Relaxed point defects in TiGeO4 (Pmn21)

Each is one defect in a periodic cell, named by the atoms that it adds and removes. Nearby atoms may have rearranged, and its site needn't be the most stable one. Unless it was free, the lattice is the bulk crystal's, which may come from another functional.

One O vacancy (Ge16O63Ti16), relaxed in r2SCAN:
95
Lattice="-5.8159 0 -9.0118 0 0 18.0237 5.8159 9.0355 0" pbc="T T T"
O -4.391 2.033 -8.057
O -1.458 6.44 -8.121
O -2.943 4.275 -7.581
O 0 8.713 -7.634
O -2.893 2.565 -5.871
O 0 6.962 -5.792
O -4.399 0.329 -5.385
O -1.458 4.731 -5.345
Ti -2.91 1.2 -4.533
Ge 0 5.593 -4.487
O -4.388 2.097 -3.585
O -1.459 2.071 -3.554
O -1.452 6.447 -3.613
O 1.452 6.447 -3.613
O -2.912 4.297 -3.09
O 0 4.293 -3.095
O 0 8.716 -3.079
O 2.884 8.731 -3.105
Ge -1.458 3.43 -2.241
Ti 1.51 7.796 -2.192
O -2.912 2.565 -1.376
O 0 2.573 -1.376
O 0 6.947 -1.293
O 2.92 6.937 -1.292
O -1.47 0.268 -0.875
O -1.465 4.732 -0.854
O 1.465 4.732 -0.854
O -4.36 0.267 -0.846
Ti -2.901 1.177 0.016
Ti 0 1.193 0.001
Ge 0 5.607 -0.006
Ge 2.908 5.564 0.041
O -4.364 2.072 0.949
O -1.471 6.471 0.872
O 1.471 6.471 0.872
O -1.425 2.033 0.955
O -2.873 4.275 1.431
O 0 4.358 1.358
O 0 8.741 1.405
O 2.913 8.75 1.408
Ge -1.379 3.419 2.303
Ge 1.379 3.419 2.303
Ti 1.454 7.836 2.254
Ti 4.365 7.849 2.254
O -2.923 2.565 3.14
O 0 6.96 3.209
O 2.912 6.96 3.212
O -1.417 0.329 3.627
O -4.359 0.285 3.657
O -1.437 4.733 3.698
O 1.437 4.733 3.698
Ti -2.906 1.2 4.478
Ge 2.907 5.601 4.531
Ge 0 5.618 4.551
Ti 0 1.005 4.702
O -1.428 2.097 5.427
O -1.458 6.468 5.394
O 1.458 6.468 5.394
O -4.357 2.071 5.458
O -2.904 4.297 5.922
O 0 4.318 5.949
O 0 8.748 5.898
O 2.932 8.731 5.907
Ge -1.451 3.431 6.776
Ge 1.451 3.431 6.776
Ti 4.306 7.796 6.82
Ti 1.442 7.882 6.763
O -2.903 2.565 7.636
O 0 2.557 7.632
O 2.896 6.937 7.72
O 0 6.955 7.71
O -4.346 0.268 8.137
O -1.456 0.267 8.165
O -1.454 4.715 8.189
O 1.454 4.715 8.189
Ti -2.914 1.177 9.027
Ti 0 1.17 9.019
Ge 0 5.599 9.025
Ge 2.908 5.564 9.053
O 1.458 6.44 9.902
O -1.452 2.072 9.961
O 0 4.3 10.429
O 2.903 8.75 10.42
Ge -1.464 3.438 11.275
Ge 1.464 3.438 11.275
Ti 1.451 7.849 11.266
Ti 4.361 7.836 11.266
O 0 2.578 12.142
O 2.904 6.96 12.224
O -1.457 0.285 12.669
O 1.458 4.731 12.679
Ti 0 1.2 13.502
Ge 2.909 5.601 13.542
Ge 1.458 3.43 15.783
Ti 4.374 7.882 15.775
